Relaxed structures from a DFT study of the etch step (*N)2(*NH)GeF + HF(g) → (*N)2GeF2···*NH2 (HF adding across the Ge-N back bond (to *NH); Ge in place of the reacting Si atom) on β-Si3N4(0001) with 6.0 NH2 and 6.0 NH per nm²

They can include metastable forms, forms that only their symmetry keeps from distorting, and reference structures, such as a clean host or a free molecule. Many lattices were held, and may come from another functional. Learned potentials proposed many of the starting structures, and made any amorphous part.

A slab (2 F, 1 Ge, 44 H, 68 N and 44 Si atoms), relaxed in r2SCAN+rVV10 with the first 60 atoms held:
159
Lattice="13.1581 0 0 -6.5791 11.3953 0 0 0 25" pbc="T T F"
H 10.907 0.976 6
H 6.859 1.361 6
H 1.971 1.461 6
H 4.328 4.775 6
H 0.28 5.159 6
H 8.55 5.26 6
H -2.251 8.573 6
H 6.859 8.958 6
H 1.971 9.058 6
H 4.546 1.866 6.36
H -0.657 2.727 6.36
H 9.269 3.005 6.359
H -2.033 5.664 6.36
H 5.922 6.525 6.36
H 2.689 6.803 6.359
H 4.546 9.463 6.36
H -0.657 10.323 6.36
H -3.89 10.602 6.359
N 8.772 0 7.197
Si 10.487 0.212 7.197
Si 7.731 1.379 7.197
Si 1.52 2.207 7.197
N -0.203 2.392 7.197
N 4.609 2.426 7.197
N 8.752 2.779 7.197
N 2.193 3.798 7.197
Si 3.908 4.011 7.197
Si 1.152 5.177 7.197
Si 8.099 6.006 7.197
N -1.97 6.225 7.197
N 6.376 6.191 7.197
N 2.173 6.577 7.197
N -4.386 7.597 7.197
Si -2.672 7.809 7.197
Si 7.731 8.975 7.197
Si 1.52 9.804 7.197
N -0.203 9.989 7.197
N 4.609 10.023 7.197
N -4.406 10.375 7.197
N 4.386 0 8.649
N 10.985 1.02 8.649
N 1.97 1.372 8.649
N 6.783 1.406 8.649
Si 5.059 1.591 8.649
Si -1.152 2.42 8.649
Si 9.251 3.586 8.649
N -2.193 3.799 8.649
N 4.406 4.818 8.649
N 0.203 5.205 8.649
N 8.549 5.171 8.649
Si -1.52 5.389 8.649
Si 5.427 6.218 8.649
Si 2.672 7.384 8.649
N 4.386 7.597 8.649
N -2.173 8.617 8.649
N 1.97 8.969 8.649
N 6.782 9.003 8.649
Si 5.059 9.188 8.649
Si -1.152 10.017 8.649
Si -3.908 11.183 8.649
N 8.767 0.006 10.116
Si 10.484 0.203 10.103
Si 7.736 1.396 10.098
Si 1.509 2.216 10.075
N -0.221 2.385 10.121
N 4.611 2.422 10.087
N 8.767 2.793 10.096
N 2.191 3.805 10.137
Si 3.915 4.009 10.103
Si 1.159 5.197 10.107
Si 8.089 6.005 10.099
N -1.956 6.206 10.099
N 6.365 6.196 10.088
N 2.181 6.596 10.101
N 8.774 7.59 10.114
Si -2.667 7.795 10.103
Si 7.734 8.971 10.099
Si 1.502 9.812 10.097
N -0.222 9.988 10.094
N 4.62 10.02 10.096
N -4.39 10.367 10.091
N 2.013 1.359 11.471
N 6.776 1.427 11.537
Si 5.061 1.591 11.542
N 4.415 4.832 11.544
N 8.55 5.178 11.546
Si 5.426 6.235 11.549
N 1.951 8.987 11.547
N 6.791 8.99 11.544
Si -3.897 11.168 11.546
N 4.392 -0.001 11.65
N 10.959 1.004 11.569
Si -1.168 2.374 11.591
Si 9.249 3.601 11.563
N 0.221 5.203 11.569
Si -1.504 5.382 11.565
Si 2.671 7.425 11.555
N -2.188 8.607 11.551
Si 5.081 9.209 11.567
Si -1.169 9.996 11.555
N -2.175 3.782 11.689
N 4.388 7.62 11.655
N 4.541 2.489 12.907
N 8.707 2.742 12.934
N 6.434 6.216 12.926
N -2 6.267 12.932
N -0.176 9.987 12.939
N -4.483 10.37 12.934
Si 10.42 0.237 13.038
Si 7.69 1.371 12.999
Ge 1.638 2.264 12.978
Si 3.947 4.089 13.029
Si 1.13 5.237 13.044
Si 8.132 6.02 13.007
N 2.151 6.594 12.953
Si -2.684 7.831 13.037
Si 7.709 8.964 13.021
Si 1.518 9.8 13.015
N 4.589 10.099 12.952
N 8.718 -0.001 13.123
N -0.192 2.242 13.067
N -4.388 7.614 13.131
N 2.236 3.927 13.227
H 9.446 2.707 13.638
H -2.393 5.643 13.637
H 2.897 6.57 13.649
H 6.095 6.889 13.616
H -0.53 10.644 13.633
H 4.323 1.879 13.688
H -0.498 2.976 13.715
H 4.285 9.462 13.687
H -4.256 10.84 13.803
H -0.052 0.918 14.199
F 2.335 1.393 14.343
N 6.695 1.306 14.416
N 4.404 4.95 14.443
N 0.127 5.092 14.435
N 8.703 5.217 14.418
N 6.736 8.858 14.439
N 2.089 9.016 14.442
N 10.64 1.16 14.489
N -2.185 8.508 14.533
H 6.153 2.126 14.65
H 8.385 4.283 14.63
H 5.378 5.165 14.599
H -0.566 5.805 14.616
H 1.754 8.086 14.647
H -1.214 8.79 14.574
H 6.242 9.702 14.702
H -2.762 9.237 14.931
F 0.045 0.375 14.997
H 11.504 1.154 15.009
H 9.879 0.971 15.129
H 7.153 0.939 15.24
H 8.804 5.791 15.245
H 7.262 8.513 15.234
H 3.93 4.663 15.289
H 0.612 4.817 15.28
H 2.095 9.595 15.271

A slab (2 F, 1 Ge, 44 H, 68 N and 44 Si atoms), relaxed in r2SCAN+rVV10 with the first 60 atoms held:
159
Lattice="13.1581 0 0 -6.5791 11.3953 0 0 0 25" pbc="T T F"
H 10.907 0.976 6
H 6.859 1.361 6
H 1.971 1.461 6
H 4.328 4.775 6
H 0.28 5.159 6
H 8.55 5.26 6
H -2.251 8.573 6
H 6.859 8.958 6
H 1.971 9.058 6
H 4.546 1.866 6.36
H -0.657 2.727 6.36
H 9.269 3.005 6.359
H -2.033 5.664 6.36
H 5.922 6.525 6.36
H 2.689 6.803 6.359
H 4.546 9.463 6.36
H -0.657 10.323 6.36
H -3.89 10.602 6.359
N 8.772 0 7.197
Si 10.487 0.212 7.197
Si 7.731 1.379 7.197
Si 1.52 2.207 7.197
N -0.203 2.392 7.197
N 4.609 2.426 7.197
N 8.752 2.779 7.197
N 2.193 3.798 7.197
Si 3.908 4.011 7.197
Si 1.152 5.177 7.197
Si 8.099 6.006 7.197
N -1.97 6.225 7.197
N 6.376 6.191 7.197
N 2.173 6.577 7.197
N -4.386 7.597 7.197
Si -2.672 7.809 7.197
Si 7.731 8.975 7.197
Si 1.52 9.804 7.197
N -0.203 9.989 7.197
N 4.609 10.023 7.197
N -4.406 10.375 7.197
N 4.386 0 8.649
N 10.985 1.02 8.649
N 1.97 1.372 8.649
N 6.783 1.406 8.649
Si 5.059 1.591 8.649
Si -1.152 2.42 8.649
Si 9.251 3.586 8.649
N -2.193 3.799 8.649
N 4.406 4.818 8.649
N 0.203 5.205 8.649
N 8.549 5.171 8.649
Si -1.52 5.389 8.649
Si 5.427 6.218 8.649
Si 2.672 7.384 8.649
N 4.386 7.597 8.649
N -2.173 8.617 8.649
N 1.97 8.969 8.649
N 6.782 9.003 8.649
Si 5.059 9.188 8.649
Si -1.152 10.017 8.649
Si -3.908 11.183 8.649
Si 10.501 0.195 10.104
Si 7.745 1.379 10.094
Si 1.51 2.193 10.132
N -0.222 2.408 10.104
N 4.623 2.423 10.086
N 8.756 2.788 10.089
N 2.19 3.786 10.143
Si 3.91 4.003 10.104
Si 1.159 5.178 10.104
Si 8.075 6.012 10.096
N -1.95 6.229 10.085
N 6.352 6.186 10.095
N 2.173 6.587 10.093
N 8.772 7.593 10.116
Si -2.669 7.808 10.102
Si 7.74 8.98 10.098
Si 1.506 9.801 10.102
N -0.215 9.987 10.092
N 4.628 10.012 10.096
N -4.379 10.368 10.093
N 2.206 11.39 10.128
N 6.813 1.402 11.542
Si 5.098 1.603 11.541
Si -1.236 2.456 11.494
Si 9.208 3.622 11.54
N 8.504 5.185 11.55
Si -1.509 5.416 11.543
N 6.801 8.997 11.549
N 4.405 0.019 11.63
N 11.003 1.006 11.572
N 1.918 1.316 11.573
N 10.922 3.84 11.598
N 4.37 4.822 11.555
N 0.213 5.184 11.565
Si 5.405 6.203 11.558
Si 2.671 7.397 11.552
N 4.386 7.6 11.644
N -2.181 8.613 11.551
N 1.953 8.968 11.555
Si 5.09 9.178 11.553
Si -1.164 10.009 11.554
Si -3.885 11.169 11.557
N 4.666 2.515 12.906
N 8.738 2.73 12.919
N 6.407 6.207 12.944
N -2.015 6.274 12.921
N 2.187 6.51 12.934
N -0.157 10.011 12.935
N 4.581 10.047 12.932
N -4.369 10.298 12.936
Si 10.466 0.197 13.027
Si 7.72 1.361 13.013
N -0.33 2.591 13.007
Si 3.891 4.023 13.029
Si 1.164 5.155 13.028
Si 8.103 6.018 13.015
Si -2.695 7.842 13.035
Si 7.729 8.969 13.021
Si 1.534 9.799 13.018
N 8.761 7.598 13.145
N 8.766 -0.001 13.164
Ge 1.545 2.013 13.248
N 2.177 3.771 13.263
H -0.441 3.533 13.419
H 4.327 1.883 13.629
H -2.399 5.643 13.623
H 2.944 6.47 13.619
H 6.063 6.881 13.629
H 4.206 9.412 13.637
H -0.51 10.664 13.633
H -0.885 2.025 13.674
H 9.368 2.903 13.694
H -4.199 10.806 13.798
F 0.639 0.804 14.305
F 2.871 1.379 14.347
N 6.751 1.299 14.437
N 4.317 4.937 14.434
N 0.112 5.107 14.399
N 8.672 5.187 14.425
N 6.748 8.91 14.437
N 2.104 8.976 14.422
N 10.994 1 14.47
H -0.54 5.868 14.538
N -2.17 8.5 14.533
H 6.102 2.048 14.631
H 5.295 5.142 14.586
H 1.797 8.025 14.576
H -1.187 8.748 14.553
H 6.167 9.718 14.611
H 8.197 4.334 14.687
H 11.848 0.673 14.909
H -2.703 9.278 14.898
H 10.293 1.23 15.158
H 8.794 5.793 15.228
H 7.203 0.96 15.274
H 3.865 4.615 15.28
H 0.551 4.819 15.264
H 7.276 8.671 15.268
H 2.084 9.515 15.277

A slab (2 F, 1 Ge, 44 H, 68 N and 44 Si atoms), relaxed in r2SCAN+rVV10 with the first 60 atoms held:
159
Lattice="13.1581 0 0 -6.5791 11.3953 0 0 0 25" pbc="T T F"
H 10.907 0.976 6
H 6.859 1.361 6
H 1.971 1.461 6
H 4.328 4.775 6
H 0.28 5.159 6
H 8.55 5.26 6
H -2.251 8.573 6
H 6.859 8.958 6
H 1.971 9.058 6
H 4.546 1.866 6.36
H -0.657 2.727 6.36
H 9.269 3.005 6.359
H -2.033 5.664 6.36
H 5.922 6.525 6.36
H 2.689 6.803 6.359
H 4.546 9.463 6.36
H -0.657 10.323 6.36
H -3.89 10.602 6.359
N 8.772 0 7.197
Si 10.487 0.212 7.197
Si 7.731 1.379 7.197
Si 1.52 2.207 7.197
N -0.203 2.392 7.197
N 4.609 2.426 7.197
N 8.752 2.779 7.197
N 2.193 3.798 7.197
Si 3.908 4.011 7.197
Si 1.152 5.177 7.197
Si 8.099 6.006 7.197
N -1.97 6.225 7.197
N 6.376 6.191 7.197
N 2.173 6.577 7.197
N -4.386 7.597 7.197
Si -2.672 7.809 7.197
Si 7.731 8.975 7.197
Si 1.52 9.804 7.197
N -0.203 9.989 7.197
N 4.609 10.023 7.197
N -4.406 10.375 7.197
N 4.386 0 8.649
N 10.985 1.02 8.649
N 1.97 1.372 8.649
N 6.783 1.406 8.649
Si 5.059 1.591 8.649
Si -1.152 2.42 8.649
Si 9.251 3.586 8.649
N -2.193 3.799 8.649
N 4.406 4.818 8.649
N 0.203 5.205 8.649
N 8.549 5.171 8.649
Si -1.52 5.389 8.649
Si 5.427 6.218 8.649
Si 2.672 7.384 8.649
N 4.386 7.597 8.649
N -2.173 8.617 8.649
N 1.97 8.969 8.649
N 6.782 9.003 8.649
Si 5.059 9.188 8.649
Si -1.152 10.017 8.649
Si -3.908 11.183 8.649
N 8.77 0.003 10.12
Si 10.487 0.201 10.095
Si 7.734 1.389 10.102
Si 1.507 2.215 10.084
N -0.221 2.397 10.106
N 4.618 2.415 10.096
N 8.759 2.792 10.099
N 2.193 3.803 10.14
Si 3.917 4.002 10.106
Si 1.16 5.197 10.107
Si 8.087 6.009 10.097
N -1.954 6.217 10.092
N 6.362 6.188 10.091
N 2.18 6.598 10.1
N -4.384 7.592 10.112
Si -2.667 7.802 10.103
Si 7.737 8.973 10.098
Si 1.505 9.807 10.104
N -0.22 9.987 10.093
N 4.619 10.015 10.093
N -4.39 10.37 10.093
N 10.975 1.013 11.549
N 1.985 1.354 11.495
N 6.795 8.984 11.545
Si 5.084 9.185 11.549
N 6.79 1.408 11.554
Si 5.072 1.583 11.555
Si -1.181 2.414 11.562
Si 9.241 3.615 11.551
N -2.195 3.81 11.649
N 4.416 4.808 11.557
N 0.221 5.217 11.567
N 8.543 5.191 11.551
Si -1.503 5.398 11.554
Si 5.421 6.215 11.552
Si 2.668 7.425 11.557
N 4.388 7.602 11.647
N -2.187 8.609 11.554
N 1.958 8.993 11.558
Si -1.161 9.997 11.558
Si -3.9 11.173 11.55
N -2.188 11.391 11.652
N 4.537 2.464 12.927
N 8.712 2.747 12.924
N 6.426 6.209 12.935
N -2.008 6.272 12.925
N 2.167 6.573 12.949
N -0.156 9.991 12.932
N 4.594 10.072 12.922
N -4.477 10.366 12.937
Si 10.452 0.215 12.993
Si 7.712 1.366 13.023
Ge 1.553 2.241 13.009
N -0.241 2.408 13.014
Si 3.929 4.061 13.04
Si 1.137 5.224 13.041
Si 8.123 6.034 13.007
Si -2.686 7.839 13.038
Si 7.702 8.973 13.031
Si 1.535 9.802 13.05
N -4.391 7.621 13.139
N 8.762 0.01 13.151
N 2.222 3.894 13.244
H -0.498 3.198 13.614
H 2.916 6.541 13.641
H 6.089 6.894 13.614
H 4.32 1.848 13.704
H -2.33 5.642 13.656
H 4.351 9.461 13.697
H -0.536 10.586 13.664
H 9.135 3.115 13.767
H -4.224 10.821 13.806
F 2.096 1.343 14.427
H 11.93 1.292 14.438
N 4.387 4.936 14.446
N 0.125 5.118 14.436
N 8.649 5.209 14.447
N 10.989 0.906 14.52
N 6.752 1.319 14.452
N -2.186 8.502 14.537
N 6.747 8.856 14.453
N 1.975 9.053 14.51
H 5.354 5.184 14.596
H -0.512 5.881 14.623
H -1.215 8.771 14.628
H 6.168 2.102 14.702
H 1.813 8.073 14.67
H 8.042 4.481 14.802
H 6.095 9.561 14.767
H 10.387 1.629 14.898
H -2.78 9.185 14.985
H 8.887 5.846 15.198
H 7.224 8.443 15.244
H 2.64 9.462 15.154
H 7.174 0.882 15.26
H 3.914 4.672 15.299
H 0.619 4.845 15.277
H 4.402 11.148 15.428
F 4.378 10.268 15.957

A slab (2 F, 1 Ge, 44 H, 68 N and 44 Si atoms), relaxed in r2SCAN+rVV10 with the first 60 atoms held:
159
Lattice="13.1581 0 0 -6.5791 11.3953 0 0 0 25" pbc="T T F"
H 10.907 0.976 6
H 6.859 1.361 6
H 1.971 1.461 6
H 4.328 4.775 6
H 0.28 5.159 6
H 8.55 5.26 6
H -2.251 8.573 6
H 6.859 8.958 6
H 1.971 9.058 6
H 4.546 1.866 6.36
H -0.657 2.727 6.36
H 9.269 3.005 6.359
H -2.033 5.664 6.36
H 5.922 6.525 6.36
H 2.689 6.803 6.359
H 4.546 9.463 6.36
H -0.657 10.323 6.36
H -3.89 10.602 6.359
N 8.772 0 7.197
Si 10.487 0.212 7.197
Si 7.731 1.379 7.197
Si 1.52 2.207 7.197
N -0.203 2.392 7.197
N 4.609 2.426 7.197
N 8.752 2.779 7.197
N 2.193 3.798 7.197
Si 3.908 4.011 7.197
Si 1.152 5.177 7.197
Si 8.099 6.006 7.197
N -1.97 6.225 7.197
N 6.376 6.191 7.197
N 2.173 6.577 7.197
N -4.386 7.597 7.197
Si -2.672 7.809 7.197
Si 7.731 8.975 7.197
Si 1.52 9.804 7.197
N -0.203 9.989 7.197
N 4.609 10.023 7.197
N -4.406 10.375 7.197
N 4.386 0 8.649
N 10.985 1.02 8.649
N 1.97 1.372 8.649
N 6.783 1.406 8.649
Si 5.059 1.591 8.649
Si -1.152 2.42 8.649
Si 9.251 3.586 8.649
N -2.193 3.799 8.649
N 4.406 4.818 8.649
N 0.203 5.205 8.649
N 8.549 5.171 8.649
Si -1.52 5.389 8.649
Si 5.427 6.218 8.649
Si 2.672 7.384 8.649
N 4.386 7.597 8.649
N -2.173 8.617 8.649
N 1.97 8.969 8.649
N 6.782 9.003 8.649
Si 5.059 9.188 8.649
Si -1.152 10.017 8.649
Si -3.908 11.183 8.649
N 8.768 0.005 10.122
Si 10.487 0.201 10.101
Si 7.736 1.394 10.102
Si 1.504 2.214 10.079
N -0.222 2.395 10.107
N 4.615 2.415 10.094
N 8.758 2.796 10.096
N 2.191 3.802 10.144
Si 3.916 4.003 10.106
Si 1.157 5.196 10.109
Si 8.086 6.005 10.101
N -1.955 6.212 10.095
N 6.362 6.193 10.091
N 2.181 6.595 10.098
N -4.384 7.591 10.125
Si -2.664 7.797 10.102
Si 7.738 8.977 10.099
Si 1.506 9.81 10.099
N -0.218 9.988 10.093
N 4.618 10.014 10.092
N -4.388 10.371 10.086
N 1.985 1.346 11.486
Si -3.898 11.167 11.546
N 10.973 1.004 11.556
N 6.787 1.425 11.554
Si 5.067 1.582 11.552
Si -1.182 2.4 11.567
Si 9.242 3.606 11.559
N 4.419 4.81 11.557
N 0.22 5.221 11.57
N 8.531 5.179 11.555
Si -1.505 5.39 11.562
Si 5.422 6.221 11.553
Si 2.673 7.418 11.553
N 4.39 7.607 11.643
N -2.173 8.603 11.552
N 1.956 8.985 11.551
N 6.799 9.013 11.551
Si 5.082 9.195 11.557
Si -1.156 9.997 11.557
N -2.194 3.802 11.654
N -2.185 11.387 11.652
N 4.523 2.458 12.922
N 8.744 2.731 12.939
N 6.427 6.233 12.933
N -2.021 6.263 12.936
N 2.17 6.569 12.947
N -0.155 9.999 12.938
N 4.577 10.067 12.933
N -4.441 10.357 12.941
Si 10.469 0.231 13.031
Si 7.718 1.366 13.014
Ge 1.552 2.247 12.985
N -0.232 2.369 13.005
Si 3.932 4.061 13.039
Si 1.135 5.221 13.045
Si 8.121 6.022 13.015
Si -2.686 7.838 13.022
Si 7.714 8.975 13.027
Si 1.541 9.806 13.021
N 8.759 0.003 13.165
N 2.226 3.893 13.246
N -4.388 7.613 13.171
H 9.503 2.675 13.622
H -2.442 5.632 13.62
H 2.919 6.543 13.639
H 6.089 6.917 13.612
H -0.517 10.649 13.635
H 4.321 1.843 13.703
H -0.544 3.076 13.672
H 4.242 9.435 13.659
H -3.759 10.406 13.695
N 6.716 1.313 14.426
F 2.108 1.368 14.445
N 4.404 4.928 14.444
N 0.129 5.117 14.436
N 8.686 5.192 14.42
N -2.245 8.729 14.431
N 6.722 8.887 14.437
N 2.102 8.997 14.438
N 10.847 1.119 14.46
H 6.16 2.133 14.63
H 8.392 4.234 14.553
H 5.378 5.159 14.581
H -0.569 5.83 14.59
H 1.771 8.062 14.623
H -1.263 8.898 14.601
H 11.818 1.194 14.734
H 6.181 9.715 14.653
H 1.029 0.623 15.332
H 10.299 0.813 15.255
H 7.205 1.008 15.258
H 3.947 4.646 15.3
H 0.596 4.845 15.291
H 8.635 5.722 15.28
H -2.725 8.451 15.277
H 7.255 8.628 15.259
H 2.116 9.562 15.276
F 0.334 0.298 15.89

A slab (2 F, 1 Ge, 44 H, 68 N and 44 Si atoms), relaxed in r2SCAN+rVV10 with the first 60 atoms held:
159
Lattice="13.1581 0 0 -6.5791 11.3953 0 0 0 25" pbc="T T F"
H 10.907 0.976 6
H 6.859 1.361 6
H 1.971 1.461 6
H 4.328 4.775 6
H 0.28 5.159 6
H 8.55 5.26 6
H -2.251 8.573 6
H 6.859 8.958 6
H 1.971 9.058 6
H 4.546 1.866 6.36
H -0.657 2.727 6.36
H 9.269 3.005 6.359
H -2.033 5.664 6.36
H 5.922 6.525 6.36
H 2.689 6.803 6.359
H 4.546 9.463 6.36
H -0.657 10.323 6.36
H -3.89 10.602 6.359
N 8.772 0 7.197
Si 10.487 0.212 7.197
Si 7.731 1.379 7.197
Si 1.52 2.207 7.197
N -0.203 2.392 7.197
N 4.609 2.426 7.197
N 8.752 2.779 7.197
N 2.193 3.798 7.197
Si 3.908 4.011 7.197
Si 1.152 5.177 7.197
Si 8.099 6.006 7.197
N -1.97 6.225 7.197
N 6.376 6.191 7.197
N 2.173 6.577 7.197
N -4.386 7.597 7.197
Si -2.672 7.809 7.197
Si 7.731 8.975 7.197
Si 1.52 9.804 7.197
N -0.203 9.989 7.197
N 4.609 10.023 7.197
N -4.406 10.375 7.197
N 4.386 0 8.649
N 10.985 1.02 8.649
N 1.97 1.372 8.649
N 6.783 1.406 8.649
Si 5.059 1.591 8.649
Si -1.152 2.42 8.649
Si 9.251 3.586 8.649
N -2.193 3.799 8.649
N 4.406 4.818 8.649
N 0.203 5.205 8.649
N 8.549 5.171 8.649
Si -1.52 5.389 8.649
Si 5.427 6.218 8.649
Si 2.672 7.384 8.649
N 4.386 7.597 8.649
N -2.173 8.617 8.649
N 1.97 8.969 8.649
N 6.782 9.003 8.649
Si 5.059 9.188 8.649
Si -1.152 10.017 8.649
Si -3.908 11.183 8.649
N 8.768 0.005 10.123
Si 10.488 0.201 10.101
Si 7.736 1.395 10.102
Si 1.504 2.214 10.08
N -0.222 2.395 10.107
N 4.615 2.416 10.094
N 8.758 2.796 10.096
N 2.191 3.802 10.144
Si 3.916 4.003 10.106
Si 1.157 5.196 10.109
Si 8.086 6.005 10.101
N -1.956 6.212 10.095
N 6.362 6.192 10.091
N 2.182 6.594 10.099
N -4.384 7.591 10.126
Si -2.664 7.796 10.102
Si 7.738 8.977 10.1
Si 1.506 9.81 10.099
N -0.218 9.988 10.093
N 4.618 10.014 10.093
N -4.388 10.371 10.087
N 1.985 1.346 11.487
Si -3.898 11.167 11.547
N 10.972 1.005 11.555
N 6.787 1.425 11.553
Si 5.067 1.583 11.551
Si -1.182 2.401 11.567
Si 9.242 3.606 11.559
N 4.419 4.81 11.557
N 0.22 5.221 11.571
N 8.531 5.179 11.556
Si -1.504 5.39 11.562
Si 5.423 6.22 11.553
Si 2.674 7.418 11.553
N 4.391 7.607 11.644
N -2.173 8.603 11.553
N 1.957 8.985 11.551
N 6.799 9.014 11.551
Si 5.082 9.196 11.557
Si -1.157 9.997 11.557
N -2.194 3.802 11.654
N -2.186 11.387 11.652
N 4.524 2.457 12.922
N 8.745 2.731 12.939
N 6.427 6.232 12.933
N -2.018 6.263 12.936
N 2.171 6.569 12.947
N -0.155 10 12.938
N 4.578 10.069 12.934
N -4.441 10.357 12.942
Si 10.468 0.232 13.03
Si 7.718 1.367 13.013
Ge 1.552 2.246 12.987
N -0.231 2.371 13.004
Si 3.932 4.06 13.039
Si 1.136 5.22 13.046
Si 8.121 6.022 13.016
Si -2.685 7.838 13.023
Si 7.715 8.975 13.027
Si 1.541 9.806 13.021
N 8.759 0.004 13.164
N 2.226 3.892 13.246
N -4.388 7.612 13.171
H 9.506 2.671 13.619
H -2.437 5.632 13.621
H 2.92 6.542 13.638
H 6.087 6.916 13.612
H -0.515 10.652 13.634
H 4.322 1.841 13.702
H -0.543 3.079 13.67
H 4.245 9.437 13.66
H -3.76 10.407 13.697
N 6.715 1.315 14.425
F 2.103 1.368 14.449
N 4.406 4.928 14.444
N 0.13 5.117 14.437
N 8.687 5.193 14.421
N -2.244 8.728 14.432
N 6.724 8.886 14.438
N 2.105 8.998 14.437
N 10.843 1.126 14.457
H 6.161 2.138 14.623
H 8.399 4.234 14.557
H 5.379 5.158 14.581
H -0.565 5.833 14.592
H 1.777 8.061 14.62
H -1.263 8.905 14.599
H 11.813 1.201 14.734
H 6.187 9.715 14.662
H 1.006 0.65 15.34
H 10.293 0.821 15.252
H 7.211 1.023 15.259
H 3.947 4.648 15.3
H 0.594 4.839 15.292
H 8.638 5.725 15.28
H -2.721 8.452 15.28
H 7.252 8.609 15.258
H 2.115 9.562 15.276
F 0.307 0.33 15.894

A slab (2 F, 1 Ge, 44 H, 68 N and 44 Si atoms), relaxed in r2SCAN+rVV10 with the first 60 atoms held:
159
Lattice="13.1581 0 0 -6.5791 11.3953 0 0 0 25" pbc="T T F"
H 10.907 0.976 6
H 6.859 1.361 6
H 1.971 1.461 6
H 4.328 4.775 6
H 0.28 5.159 6
H 8.55 5.26 6
H -2.251 8.573 6
H 6.859 8.958 6
H 1.971 9.058 6
H 4.546 1.866 6.36
H -0.657 2.727 6.36
H 9.269 3.005 6.359
H -2.033 5.664 6.36
H 5.922 6.525 6.36
H 2.689 6.803 6.359
H 4.546 9.463 6.36
H -0.657 10.323 6.36
H -3.89 10.602 6.359
N 8.772 0 7.197
Si 10.487 0.212 7.197
Si 7.731 1.379 7.197
Si 1.52 2.207 7.197
N -0.203 2.392 7.197
N 4.609 2.426 7.197
N 8.752 2.779 7.197
N 2.193 3.798 7.197
Si 3.908 4.011 7.197
Si 1.152 5.177 7.197
Si 8.099 6.006 7.197
N -1.97 6.225 7.197
N 6.376 6.191 7.197
N 2.173 6.577 7.197
N -4.386 7.597 7.197
Si -2.672 7.809 7.197
Si 7.731 8.975 7.197
Si 1.52 9.804 7.197
N -0.203 9.989 7.197
N 4.609 10.023 7.197
N -4.406 10.375 7.197
N 4.386 0 8.649
N 10.985 1.02 8.649
N 1.97 1.372 8.649
N 6.783 1.406 8.649
Si 5.059 1.591 8.649
Si -1.152 2.42 8.649
Si 9.251 3.586 8.649
N -2.193 3.799 8.649
N 4.406 4.818 8.649
N 0.203 5.205 8.649
N 8.549 5.171 8.649
Si -1.52 5.389 8.649
Si 5.427 6.218 8.649
Si 2.672 7.384 8.649
N 4.386 7.597 8.649
N -2.173 8.617 8.649
N 1.97 8.969 8.649
N 6.782 9.003 8.649
Si 5.059 9.188 8.649
Si -1.152 10.017 8.649
Si -3.908 11.183 8.649
Si 10.495 0.192 10.098
Si 7.744 1.376 10.094
Si 1.513 2.194 10.137
N -0.22 2.404 10.093
N 4.625 2.421 10.09
N 8.759 2.785 10.092
N 2.193 3.787 10.14
Si 3.912 4.002 10.103
Si 1.162 5.177 10.103
Si 8.082 6.015 10.095
N -1.944 6.227 10.091
N 6.359 6.193 10.09
N 2.171 6.589 10.095
N -4.382 7.596 10.117
Si -2.665 7.808 10.104
Si 7.742 8.983 10.098
Si 1.502 9.8 10.101
N -0.22 9.987 10.096
N 4.624 10.011 10.094
N -4.387 10.38 10.1
N 2.202 11.387 10.12
N 6.813 1.387 11.542
Si 5.099 1.604 11.548
Si -1.228 2.439 11.483
Si 9.22 3.62 11.54
N 4.381 4.834 11.543
N 8.52 5.187 11.548
Si -1.497 5.406 11.548
Si 5.411 6.213 11.548
N 6.794 8.983 11.544
Si 5.084 9.176 11.548
N 4.395 0.019 11.648
N 10.993 1 11.563
N 1.926 1.343 11.586
N 10.936 3.83 11.606
N 0.224 5.171 11.568
Si 2.664 7.397 11.555
N 4.38 7.601 11.645
N -2.181 8.613 11.557
N 1.95 8.97 11.555
Si -1.169 10.014 11.56
Si -3.905 11.188 11.57
N 4.716 2.546 12.913
N 8.736 2.733 12.916
N 6.414 6.208 12.932
N -2.005 6.269 12.924
N 2.17 6.524 12.943
N -0.159 10.01 12.942
N 4.587 10.044 12.934
N -4.459 10.326 12.937
Si 10.465 0.194 13.023
Si 7.723 1.363 13.013
N -0.294 2.497 12.964
Si 3.938 4.052 13.028
Si 1.172 5.148 13.034
Si 8.107 6.018 13.01
Si -2.689 7.835 13.036
Si 7.71 8.95 13.019
Si 1.533 9.801 13.018
N 8.768 0 13.154
N 8.766 7.598 13.15
Ge 1.613 2.075 13.295
N 2.233 3.801 13.267
H -0.421 3.408 13.443
H -0.813 1.887 13.626
H 4.388 1.91 13.639
H -2.362 5.637 13.638
H 2.927 6.494 13.629
H 6.069 6.875 13.624
H 4.178 9.406 13.618
H -0.508 10.673 13.634
H 9.246 3.028 13.74
H -4.098 10.727 13.794
F 2.962 1.146 14.127
N 0.12 5.035 14.396
N 4.35 4.965 14.435
N 8.646 5.184 14.437
N 6.727 8.853 14.435
N 2.12 8.99 14.421
N 11.051 0.946 14.463
N 6.776 1.301 14.45
N -2.181 8.508 14.531
H 5.322 5.172 14.612
H -0.531 5.784 14.587
H 1.798 8.052 14.61
H -1.216 8.813 14.558
H 6.073 9.602 14.611
H 6.137 2.049 14.671
H 8.089 4.395 14.739
F 0.838 1.649 14.895
H -2.764 9.22 14.95
H 11.852 0.588 14.965
H 10.444 1.472 15.073
H 0.533 4.655 15.237
H 8.807 5.812 15.216
H 7.227 0.922 15.271
H 3.868 4.663 15.272
H 7.238 8.611 15.275
H 2.16 9.551 15.261
